Relaxed structures: amorphous Zn33Sn26In21Ga20 oxide

A learned potential made each cell by melting and quenching, and DFT then relaxed it at 0 K.

A cell of the glass, with its volume free (Ga8In8O57Sn10Zn13), relaxed in r2SCAN+rVV10:
96
Lattice="10.6108 0 0 0 10.6108 0 0 0 10.6108" pbc="T T T"
Sn 6.052 5.313 0.034
O 7.014 1.976 0.093
Zn 0.325 10.107 0.082
O 2.012 2.752 0.271
O 2.532 5.644 0.251
O 10.081 1.153 0.445
O 6.651 9.748 0.56
O 9.764 3.707 0.695
Ga 8.327 9.167 0.988
Zn 3.244 4.08 1.122
In 1.613 7.407 1.09
O 3.671 8.609 1.24
Sn 5.639 8.145 1.273
Zn 2.955 10.512 1.285
O 4.611 0.924 1.426
Ga 9.012 5.281 1.382
O 7.204 4.597 1.508
O 5.065 6.22 1.645
O 7.629 7.519 1.631
Sn 0.533 2.463 1.654
Zn 5.977 2.546 1.727
O 10.306 6.637 1.818
O 1.174 9.445 1.761
O 9.11 9.64 2.563
O 2.045 1.231 2.667
O 4.445 3.537 2.704
O 1.603 3.862 2.76
O 2.187 6.623 2.951
Zn 5.153 0.313 3.247
O 9.954 1.965 3.175
O 5.559 9.032 3.222
O 9.324 4.863 3.263
In 5.738 5.248 3.329
Zn 3.489 8.001 3.252
O 6.762 1.503 3.384
In 8.88 7.709 3.435
Ga 1.201 10.294 3.433
Sn 0.626 5.569 3.506
In 8.657 0.504 3.95
Sn 2.995 2.68 3.991
O 2.726 9.518 4.168
O 7.254 6.636 4.271
O 4.582 6.848 4.432
Zn 9.548 3.366 4.49
O 10.431 7.141 4.675
O 4.519 1.44 4.847
O 0.025 10.304 4.866
Sn 6.097 8.18 5.004
O 7.897 9.225 5.029
Ga 6.353 2.335 5.093
O 6.185 4.176 5.065
O 1.572 2.027 5.293
O 3.192 4.134 5.333
O 0.38 4.557 5.324
O 8.323 2.139 5.402
Zn 2.165 8.6 5.7
Zn 7.326 5.48 5.909
In 3.938 5.871 6.178
O 2.023 6.838 6.264
O 5.238 9.302 6.443
Sn 0.745 0.723 6.531
Sn 0.064 6.227 6.506
Zn 4.576 0.529 6.747
Zn 1.741 3.652 6.657
O 5.953 6.728 6.665
Zn 8.852 9.219 6.728
O 6.186 1.911 7.02
O 8.857 5.369 6.955
O 2.269 10.079 7.004
Zn 8.249 1.737 7.306
O 9.58 0.303 7.356
O 10.122 7.878 7.505
O 1.273 2.138 7.906
O 3.593 4.634 7.924
O 0.842 5.099 8.029
O 3.757 7.332 8.165
Sn 5.715 8.085 8.179
O 7.655 8.514 8.189
In 5.173 3.325 8.373
Ga 8.586 4.69 8.634
O 4.079 1.568 8.704
O 8.891 2.894 8.698
O 6.693 4.711 8.783
In 2.77 9.133 8.807
Sn 2.38 5.971 8.946
Ga 9.104 7.65 9.054
O 4.802 9.656 9.056
Ga 2.304 1.796 9.365
O 1.453 7.732 9.606
O 8.862 5.997 9.923
O 2.086 0.056 10.04
O 5.903 7.199 10.015
In 5.524 0.609 10.18
O 9.525 8.935 10.276
Ga 8.8 2.319 10.454
O 4.828 3.763 10.503

A cell of the glass, with its volume free (Ga8In8O59Sn11Zn13), relaxed in r2SCAN+rVV10:
99
Lattice="10.8816 0 0 0 10.8816 0 0 0 10.8816" pbc="T T T"
Ga 1.153 7.352 0.012
O 7.65 8.315 0.011
In 4.457 6.862 0.227
O 0.308 3.289 0.262
O 5.596 3.341 0.297
O 6.433 5.967 0.34
Sn 6.391 9.87 0.338
O 2.883 2.806 0.359
O 10.865 8.612 0.611
In 3.358 9.951 0.804
Sn 7.382 4.09 0.867
O 10.426 0.326 0.956
O 2.655 7.99 0.959
O 1.212 5.789 1.076
O 8.507 2.452 1.199
In 1.233 1.686 1.309
Sn 4.49 2.058 1.345
O 9.054 5.216 1.313
In 8.182 7.042 1.53
Ga 8.862 0.834 1.912
Zn 10.738 4.397 1.893
O 7.476 10.549 1.9
O 5.15 9.477 1.958
O 3.05 0.783 2.131
O 4.045 6.174 2.162
Ga 2.229 6.598 2.497
In 0.057 9.444 2.717
O 5.716 1.512 2.802
O 6.845 4.225 2.846
O 9.303 8.2 2.807
O 0.399 2.727 2.879
O 6.914 6.981 3.177
Ga 6.128 10.397 3.323
Sn 5.458 5.647 3.444
O 1.242 7.845 3.528
O 9.635 0.355 3.555
O 4.513 3.861 3.797
O 1.648 5.345 3.792
O 1.281 10.787 3.815
Zn 3.153 0.345 4.136
Sn 6.264 2.811 4.289
Sn 0.318 1.584 4.527
Sn 8.318 7.735 4.484
O 7.315 9.51 4.487
Zn 2.732 4.068 4.607
O 9.692 6.045 4.561
O 4.84 10.573 4.745
Ga 0.62 6.577 4.797
O 7.318 1.162 4.856
O 2.395 2.082 5.063
O 4.815 6.421 5.114
Ga 8.815 10.678 5.258
O 10.82 3.422 5.442
O 7.467 3.979 5.512
Ga 9.287 4.5 5.49
O 9.608 8.848 5.628
O 5.12 2.219 5.929
O 10.15 0.937 6.123
O 7.597 6.866 6.154
Sn 6.05 0.393 6.298
O 3.177 4.489 6.618
O 0.872 6.434 6.593
Sn 5.68 6.65 6.836
Sn 3.391 2.516 6.865
O 7.77 10.327 6.922
O 9.408 4.373 7.389
In 8.538 8.445 7.449
In 0.066 2.738 7.499
O 3.893 7.311 7.606
In 7.451 3.719 7.741
O 1.87 1.706 7.85
O 7.039 1.746 7.77
O 4.783 10.769 7.763
Sn 2.394 5.963 7.882
O 6.033 5.186 8.205
Zn 10.497 5.89 8.212
O 6.459 7.971 8.204
Zn 4.709 8.977 8.375
Zn 8.504 0.51 8.45
O 1.074 4.463 8.585
O 4.315 2.535 8.692
O 9.058 6.994 8.9
O 9.84 9.804 8.905
O 10.106 1.554 9.088
O 1.179 7.114 9.117
Zn 5.704 1.139 9.156
Zn 4.849 4.187 9.548
Zn 7.217 6.536 9.485
Zn 2.793 1.582 9.578
O 8.018 3.987 9.808
O 3.441 5.504 9.808
O 7.228 0.142 9.898
Ga 10.871 0.007 9.982
Zn 9.459 8.458 10.211
O 4.77 8.79 10.326
Zn 9.521 2.905 10.356
O 1.807 0.13 10.46
Zn 1.788 4.391 10.49
O 4.737 0.557 10.871

A cell of the glass, with its volume free (Ga8In8O57Sn10Zn13), relaxed in r2SCAN+rVV10:
96
Lattice="10.5531 0 0 0 10.5531 0 0 0 10.5531" pbc="T T T"
O 8.926 8.418 0.176
Sn 0.945 3.996 0.286
O 2.922 8.348 0.292
Ga 10.44 1.167 0.373
O 3.537 0.8 0.62
O 10.037 2.862 1.029
In 6.166 5.109 1.025
Zn 7.192 7.943 1.033
O 7.324 3.421 1.058
O 6.144 0.933 1.155
O 0.144 5.71 1.207
In 2.158 6.703 1.237
Zn 10.002 9.258 1.461
O 5.438 9 1.739
In 2.311 9.904 1.732
O 4.171 5.969 1.837
O 2.229 3.52 1.949
Zn 4.383 1.823 2.023
O 0.917 8.272 2.168
O 0.106 0.488 2.299
Zn 8.665 3.116 2.468
O 6.795 6.687 2.46
O 8.252 9.131 2.677
Sn 6.601 10.36 2.751
O 5.115 3.467 2.877
Zn 10.533 5.196 3.12
Sn 4.967 7.488 3.122
O 2.813 0.704 3.294
O 7.938 1.309 3.341
O 1.854 5.907 3.348
Sn 3.493 4.635 3.351
O 3.246 8.582 3.409
In 1.35 2.18 3.537
O 10.252 3.429 3.72
O 5.291 0.961 3.79
Ga 8.108 7.682 3.94
O 9.674 6.664 3.999
In 9.542 10.542 4.131
In 1.276 7.712 4.187
O 7.808 4.019 4.285
O 5.741 9.025 4.302
Sn 6.451 2.563 4.428
Ga 4.027 10.166 4.408
O 4.466 6.048 4.467
O 2.721 3.424 4.782
O 0.533 9.332 5.065
O 7.166 6.794 5.228
O 0.234 1.305 5.265
O 8.505 9.121 5.269
Zn 9.274 2.685 5.392
In 8.737 5.515 5.771
O 3.076 9.831 5.912
O 7.628 1.777 5.989
O 5.28 2.899 5.99
Zn 5.531 6.1 6.097
Ga 1.427 0.072 6.244
Zn 6.821 9.066 6.231
O 10.436 6.713 6.541
O 5.635 0.014 6.591
Sn 3.447 3.353 6.707
Zn 9.807 8.61 6.775
O 9.638 3.839 6.895
O 2.094 1.685 7.148
O 4.323 5.095 7.245
O 5.516 7.734 7.274
Zn 4.34 9.282 7.29
Sn 6.214 1.694 7.517
O 1.831 4.309 7.53
O 7.521 5.578 7.544
Zn 0.549 2.83 7.635
O 0.685 9.697 7.711
Sn 0.917 5.976 8.046
O 8.178 8.595 7.974
O 2.612 7.191 8.115
O 4.396 2.458 8.352
Zn 8.489 4.225 8.567
Sn 6.784 7.02 8.7
Ga 3.763 5.836 8.836
O 7.242 2.867 8.863
O 3.487 9.947 8.863
O 6.478 0.47 9.172
In 2.902 1.36 9.236
Sn 1.794 8.855 9.198
O 10.21 4.908 9.334
O 0.394 7.387 9.431
Ga 7.92 9.719 9.449
O 1.054 2.32 9.64
O 5.318 5.963 9.776
O 6.397 8.595 9.928
O 2.381 5.28 10.096
O 8.747 0.654 10.348
O 7.823 6.079 10.309
Zn 4.993 9.98 10.443
Ga 7.216 1.87 10.459
Ga 9.597 6.595 10.453
O 0.97 10.228 10.53

A cell of the glass, with its volume free (Ga7In9O57Sn10Zn13), relaxed in r2SCAN+rVV10:
96
Lattice="10.7484 0 0 0 10.7484 0 0 0 10.7484" pbc="T T T"
O 8.338 0.015 0.121
O 2.769 9.866 0.642
O 3.571 7.072 0.713
Zn 4.429 8.881 0.678
O 0.31 0.33 0.772
Zn 1.787 7.763 0.84
Ga 9.363 6.577 0.857
Sn 7.41 9.108 0.91
O 0.008 3.013 1.183
O 7.71 2.334 1.273
In 4.238 2.779 1.41
O 5.284 4.638 1.527
O 0.478 6.381 1.467
Zn 1.107 4.536 1.594
O 5.884 8.066 1.81
In 9.51 1.349 1.911
Zn 7.046 4.029 1.998
O 8.879 8.081 2.03
O 8.507 5.359 2.08
Ga 1.491 10.34 2.063
Sn 4.655 6.397 2.233
O 5.095 1.165 2.436
O 2.544 3.484 2.399
O 1.652 8.573 2.703
O 7.813 10.404 2.665
Zn 6.932 1.32 3.08
Zn 9.726 4.315 3.234
O 10.574 10.643 3.223
O 2.428 0.394 3.437
O 3.041 6.077 3.445
Zn 7.831 6.454 3.589
Sn 9.15 9.224 3.712
Ga 4.232 0.347 3.789
O 9.647 2.452 3.799
O 6.823 3.164 3.78
O 0.681 4.982 3.781
Sn 1.206 6.953 3.768
O 5.842 6.413 3.902
Sn 2.459 4.075 4.312
O 4.417 9.283 4.295
O 10.215 7.637 4.493
O 4.364 3.738 4.61
O 7.679 8.124 4.584
Zn 2.408 9.569 4.728
O 8.738 5.162 4.898
In 0.05 1.17 5.135
Sn 5.834 8.227 5.211
O 7.013 1.177 5.303
Ga 5.548 2.465 5.303
In 8.257 3.124 5.385
Zn 5.336 5.206 5.369
O 4.296 1.114 5.472
O 1.877 7.909 5.518
O 9.409 10.151 5.504
O 1.49 2.742 5.672
O 2.361 5.257 5.96
O 1.407 10.592 6.122
Zn 0.135 8.961 6.279
O 6.38 3.81 6.398
Ga 9.355 6.088 6.374
O 5.009 6.835 6.387
O 9.329 1.843 6.639
Zn 2.775 1.249 6.687
O 6.509 9.408 6.737
Sn 8.022 0.227 6.804
In 3.06 7.039 7.032
O 10.214 4.664 7.337
O 7.754 6.42 7.333
O 10.265 7.447 7.299
Sn 1.575 4.105 7.398
O 3.261 3.011 7.734
Zn 6.947 4.822 7.914
O 8.933 9.704 8.098
O 6.826 0.908 8.339
O 3.648 8.62 8.276
O 3.777 0.518 8.418
Zn 8.258 7.918 8.371
In 5.394 9.952 8.386
O 2.109 5.853 8.463
O 0.899 0.507 8.944
In 0.341 6.652 9.041
Ga 9.593 3.877 9.073
Ga 3.969 2.183 9.214
O 0.782 3.582 9.164
O 7.701 3.769 9.236
In 2.38 9.874 9.314
O 9.499 2.036 9.685
In 10.015 10.118 9.78
O 0.753 8.488 9.947
Sn 7.441 1.864 10.034
O 9.756 5.51 10.071
O 5.427 2.349 10.332
O 8.485 7.882 10.338
O 5.879 9.541 10.345
Sn 0.807 1.995 10.357
O 2.795 2.216 10.668

A cell of the glass, with its volume free (Ga8In8O57Sn10Zn13), relaxed in r2SCAN+rVV10:
96
Lattice="10.6383 0 0 0 10.6383 0 0 0 10.6383" pbc="T T T"
Sn 6.934 5.145 0.041
O 5.312 0.75 0.195
O 2.245 5.368 0.286
O 2.477 8.173 0.255
O 10.558 8.253 0.515
O 7.545 9.97 0.464
Zn 0.813 3.807 0.803
O 5.278 8.197 0.803
O 6.707 3.551 1.137
In 9.499 10.03 1.106
In 7.149 1.524 1.165
Sn 3.821 4.374 1.179
In 3.842 9.587 1.201
O 7.947 6.454 1.285
O 9.191 1.56 1.424
Sn 1.376 6.986 1.479
O 10.63 5.433 1.569
O 5.218 5.549 2.243
Zn 6.309 7.343 2.151
O 1.357 2.576 2.263
O 4.214 2.857 2.437
O 2.968 7.661 2.796
O 2.678 4.9 2.941
Sn 9.365 6.02 2.971
O 10.256 10.212 2.998
O 3.502 10.429 3.016
In 10.371 1.683 3.115
O 6.596 1.666 3.241
In 6.121 3.778 3.236
O 0.237 7.483 3.212
Ga 2.589 3.078 3.629
O 8.075 4.52 3.559
Zn 4.762 1.037 3.68
Sn 4.007 6.18 3.836
O 8.333 7.613 3.783
O 5.595 7.507 4.013
In 2.745 9.067 4.381
Sn 10.018 8.88 4.49
O 10.198 5.329 4.723
O 9.373 2.108 4.804
O 5.118 4.794 4.831
Zn 7.278 0.843 4.876
O 3.757 2.222 4.962
O 1.334 3.309 5.046
Ga 7.081 7.008 5.011
O 2.705 6.515 5.341
O 1.021 9.789 5.284
O 5.551 0.132 5.387
O 8.6 10.061 5.369
Sn 8.802 3.96 5.455
Sn 1.218 5.18 5.9
O 7.622 5.54 6.035
Zn 4.243 3.707 6.165
O 9.73 7.862 6.265
O 3.511 9.195 6.294
O 7.541 2.609 6.379
Zn 4.175 0.942 6.479
Zn 8.934 1.122 6.631
O 6.751 7.885 6.637
Zn 5.413 9.304 6.693
Zn 1.261 2.513 6.947
O 10.186 4.088 7.027
Ga 8.322 8.945 7.035
Zn 1.301 10.4 7.131
O 2.516 4.072 7.188
Zn 2.784 7.673 7.238
O 1.292 6.389 7.493
In 6.368 5.888 7.647
O 7.515 10.533 7.551
O 2.656 1.155 7.697
O 10.526 1.236 7.667
O 5.211 4.176 7.779
Ga 10.529 7.53 7.999
Zn 6.711 2.824 8.123
O 5.325 1.377 8.246
O 4.232 6.804 8.291
O 1.293 8.85 8.288
O 9.111 8.639 8.693
Ga 9.671 4.526 8.761
O 5.292 9.289 8.76
In 3.334 4.946 8.882
O 7.768 4.402 8.969
O 9.944 6.221 9.263
Sn 6.674 10.624 9.347
Sn 3.753 1.367 9.499
Ga 9.85 1.555 9.475
O 7.932 1.661 9.544
O 6.855 6.859 9.482
Ga 5.136 7.686 9.691
O 10.502 3.26 9.83
Ga 1.285 9.39 10.057
O 0.055 0.149 10.243
O 3.239 3.149 10.165
Zn 8.809 7.489 10.257
O 2.71 0.011 10.431
O 4.944 5.253 10.353

A cell of the glass, with its volume free (Ga8In8O59Sn11Zn13), relaxed in r2SCAN+rVV10:
99
Lattice="10.7487 0 0 0 10.7487 0 0 0 10.7487" pbc="T T T"
Zn 10.415 10.351 0.035
Sn 3.276 10.408 0.062
O 10.315 4.36 0.266
In 7.019 9.423 0.273
O 1.409 9.783 0.372
O 2.154 3.327 0.898
O 7.143 5.046 0.882
O 5.04 9.913 0.921
Ga 0.426 2.697 0.999
O 4.545 6.02 1.259
O 5.418 2.621 1.408
O 1.581 6.907 1.396
O 7.229 0.437 1.499
O 8.596 2.58 1.678
Sn 8.943 4.596 1.749
O 7.419 7.883 1.674
O 3.307 0.885 1.751
Ga 6.193 6.492 1.754
O 9.431 9.858 1.77
Ga 5.361 0.716 1.885
Zn 1.249 8.753 1.985
O 9.731 6.371 2.297
O 0.211 1.372 2.405
In 3.545 3.281 2.455
Sn 8.976 0.82 2.761
O 0.068 3.916 2.809
Zn 6.73 2.919 2.933
Sn 1.023 5.717 2.874
Sn 9.005 8.189 2.868
O 2.767 8.999 3.197
O 2.821 5.005 3.372
O 7.966 4.358 3.469
O 6 6.445 3.632
O 0.054 8.657 3.581
Sn 2.929 0.163 3.686
O 4.939 0.343 3.721
O 5.143 3.534 3.886
O 7.439 1.408 3.975
O 2.41 2.11 3.982
Ga 0.542 2.416 3.984
Zn 4.18 6.095 4.252
O 7.928 9.162 4.268
Zn 6.449 10.384 4.6
O 9.823 1.2 4.739
O 0.567 6.221 4.72
Sn 7.017 5.264 4.939
In 1.577 8.198 4.945
O 1.757 10.342 5.285
O 8.538 6.38 5.554
O 3.194 7.075 5.561
Ga 8.15 1.752 5.735
O 0.521 3.274 5.661
In 4.599 3.317 5.811
Zn 8.222 8.233 5.924
Zn 10.689 0.002 6.033
O 8.059 3.66 5.987
In 10.026 4.938 5.953
O 5.402 5.284 6.04
O 6.852 0.367 6.338
O 3.506 1.699 6.559
O 3.013 4.403 6.907
O 9.61 9.341 6.88
Sn 1.86 2.719 7.05
O 4.277 9.813 7.233
Zn 2.399 10.196 7.224
O 0.464 5.947 7.324
Sn 2.498 6.403 7.331
O 1.574 8.347 7.263
O 5.907 2.832 7.421
O 0.95 0.92 7.515
O 7.116 8.157 7.548
O 8.741 1.562 7.577
In 5.084 0.962 7.898
Zn 10.556 7.937 7.904
Ga 7.726 3.423 8.022
In 8.003 10.307 7.958
O 9.596 3.968 8.134
Zn 5.194 4.988 8.093
O 4.275 6.723 8.259
O 7.098 5.177 8.465
Sn 5.172 8.523 8.492
Zn 10.35 2.041 8.619
O 1.308 3.343 8.888
Ga 7.696 6.833 8.877
O 6.154 10.307 9.099
Sn 0.071 5.147 9.219
O 9.536 6.885 9.207
O 1.872 6.076 9.355
O 3.536 1.124 9.477
O 7.257 2.722 9.75
O 4.555 4.152 9.762
O 3.575 8.668 9.827
Zn 3.018 3.014 9.945
O 8.704 10.209 9.92
O 6.402 7.648 9.967
O 10.344 1.567 10.488
Zn 8.28 1.478 10.714
Ga 6.06 3.754 10.714
In 3.203 6.767 10.744
